Relaxed structures from a DFT study of gaseous ReBr2; name: rhenium dibromide

They can include metastable forms and fragments. An ion may have rearranged or come apart. Learned potentials proposed many of the starting structures.

The neutral form of ReBr2 (2 Br and 1 Re atoms, sextet), relaxed in ωB97X-D3(BJ):
3
pbc="F F F"
Re 0 0 0
Br -1.255 -2.023 -0.435
Br 1.255 2.023 0.435

The cation of ReBr2 (2 Br and 1 Re atoms, charge +1, quintet), relaxed in ωB97X-D3(BJ):
3
pbc="F F F"
Re 0.164 0.059 -0.771
Br -1.117 -1.662 0.041
Br 0.953 1.603 0.73

The anion of ReBr2 (2 Br and 1 Re atoms, charge -1, quintet), relaxed in ωB97X-D3(BJ):
3
pbc="F F F"
Re 0.004 -0.003 0.001
Br -1.281 -2.047 -0.442
Br 1.277 2.05 0.441
